Relaxed crystal structures

InRhTeO6 (P42nm), relaxed in HSE06:
{"group": "P4_2nm", "cell": {"a": 4.694, "c": 9.389}, "sites": [["In", "2a", 0, 0, 0], ["Rh", "2a", 0, 0, 0.3314], ["Te", "2a", 0, 0, 0.6665], ["O", "4c", 0.3184, 0.3184, 0.0051], ["O", "4c", 0.3064, 0.3064, 0.3194], ["O", "4c", 0.2921, 0.2921, 0.67]]}

GaIrTeO6 (P42nm), relaxed in HSE06:
{"group": "P4_2nm", "cell": {"a": 4.579, "c": 9.163}, "sites": [["Ga", "2a", 0, 0, 0], ["Ir", "2a", 0, 0, 0.3321], ["Te", "2a", 0, 0, 0.6674], ["O", "4c", 0.3066, 0.3066, 0.0062], ["O", "4c", 0.3124, 0.3124, 0.3307], ["O", "4c", 0.3009, 0.3009, 0.6609]]}

AlIrTeO6 (P42nm), relaxed in HSE06:
{"group": "P4_2nm", "cell": {"a": 4.535, "c": 9.016}, "sites": [["Al", "2a", 0, 0, 0], ["Ir", "2a", 0, 0, 0.331], ["Te", "2a", 0, 0, 0.6664], ["O", "4c", 0.301, 0.301, 0.0058], ["O", "4c", 0.3148, 0.3148, 0.3343], ["O", "4c", 0.3026, 0.3026, 0.6553]]}

ZnPtTeO6 (P42nm), relaxed in HSE06:
{"group": "P4_2nm", "cell": {"a": 4.608, "c": 9.234}, "sites": [["Zn", "2a", 0, 0, 0], ["Pt", "2a", 0, 0, 0.3323], ["Te", "2a", 0, 0, 0.6681], ["O", "4c", 0.3139, 0.3139, 0.0039], ["O", "4c", 0.3061, 0.3061, 0.3256], ["O", "4c", 0.2981, 0.2981, 0.6683]]}

RhIrTeO6 (P42nm), relaxed in HSE06:
{"group": "P4_2nm", "cell": {"a": 4.578, "c": 9.322}, "sites": [["Rh", "2a", 0, 0, 0], ["Ir", "2a", 0, 0, 0.3341], ["Te", "2a", 0, 0, 0.6676], ["O", "4c", 0.31, 0.31, 0.0056], ["O", "4c", 0.3108, 0.3108, 0.3295], ["O", "4c", 0.3014, 0.3014, 0.6661]]}

InGaTeO6 (P42nm), relaxed in HSE06:
{"group": "P4_2nm", "cell": {"a": 4.684, "c": 9.265}, "sites": [["In", "2a", 0, 0, 0], ["Ga", "2a", 0, 0, 0.3304], ["Te", "2a", 0, 0, 0.6652], ["O", "4c", 0.3193, 0.3193, 0.0029], ["O", "4c", 0.3019, 0.3019, 0.3163], ["O", "4c", 0.2914, 0.2914, 0.6744]]}

CrIrTeO6 (P42nm), relaxed in HSE06:
{"group": "P4_2nm", "cell": {"a": 4.575, "c": 9.174}, "sites": [["Cr", "2a", 0, 0, 0], ["Ir", "2a", 0, 0, 0.3318], ["Te", "2a", 0, 0, 0.6668], ["O", "4c", 0.3065, 0.3065, 0.0055], ["O", "4c", 0.3124, 0.3124, 0.3303], ["O", "4c", 0.2999, 0.2999, 0.661]]}

AlIrTeO6 (P-421m), relaxed in HSE06:
{"group": "P-42_1m", "cell": {"a": 4.536, "c": 9.013}, "sites": [["Al", "2c", 0, 0.5, 0.0805], ["Ir", "2c", 0, 0.5, 0.4113], ["Te", "2c", 0, 0.5, 0.759], ["O", "4e", 0.3032, 0.8032, 0.7661], ["O", "4e", 0.3058, 0.8058, 0.0805], ["O", "4e", 0.312, 0.812, 0.4096]]}

MgPtTeO6 (P42nm), relaxed in HSE06:
{"group": "P4_2nm", "cell": {"a": 4.592, "c": 9.18}, "sites": [["Mg", "2a", 0, 0, 0], ["Pt", "2a", 0, 0, 0.3311], ["Te", "2a", 0, 0, 0.6672], ["O", "4c", 0.3126, 0.3126, 0.0033], ["O", "4c", 0.3071, 0.3071, 0.3261], ["O", "4c", 0.298, 0.298, 0.6659]]}

MgPtTeO6 (P-31c), relaxed in HSE06:
{"group": "P-31c", "cell": {"a": 5.104, "c": 9.018}, "sites": [["Mg", "2b", 0, 0, 0], ["Pt", "2c", "1/3", "2/3", 0.25], ["Te", "2d", "2/3", "1/3", 0.25], ["O", "12i", 0.0098, 0.3551, 0.6343]]}

MgPtTeO6 (P321), relaxed in HSE06:
{"group": "P321", "cell": {"a": 8.605, "c": 4.476}, "sites": [["Mg", "3f", 0.6955, 0, 0.5], ["Pt", "3e", 0.3544, 0, 0], ["Te", "1a", 0, 0, 0], ["Te", "2d", "1/3", "2/3", 0.5128], ["O", "6g", 0.1252, 0.909, 0.7715], ["O", "6g", 0.4192, 0.5373, 0.7487], ["O", "6g", 0.2359, 0.7852, 0.2749]]}
